Relaxed surfaces of NMg2Na2 (R-3m)

Miller indices refer to the conventional cell with roughly a = 3.2 Å, c = 35.6 Å. A slab's termination, or an adsorbate's site, needn't be the most stable one. Unless it was free, the lattice is the bulk crystal's, which may come from another functional.

A (0001) slab (2 Mg, 1 N and 2 Na atoms), relaxed in r2SCAN with the first 2 atoms held:
5
Lattice="3.2699 0 0 -1.6349 2.8318 0 0 0 23.3129" pbc="T T F"
Mg 0 1.888 9.463
Na 0 0 12.643
Mg 0 0 7.409
N 1.635 0.944 8.359
Na 1.635 0.944 15.844

A (0001) slab (2 Mg, 1 N and 2 Na atoms), relaxed in r2SCAN:
5
Lattice="3.2699 0 0 -1.6349 2.8318 0 0 0 23.2327" pbc="T T F"
Na 0 0 7.448
Mg 1.635 0.944 10.591
N 0 1.888 11.616
Mg 0 0 12.641
Na 1.635 0.944 15.785
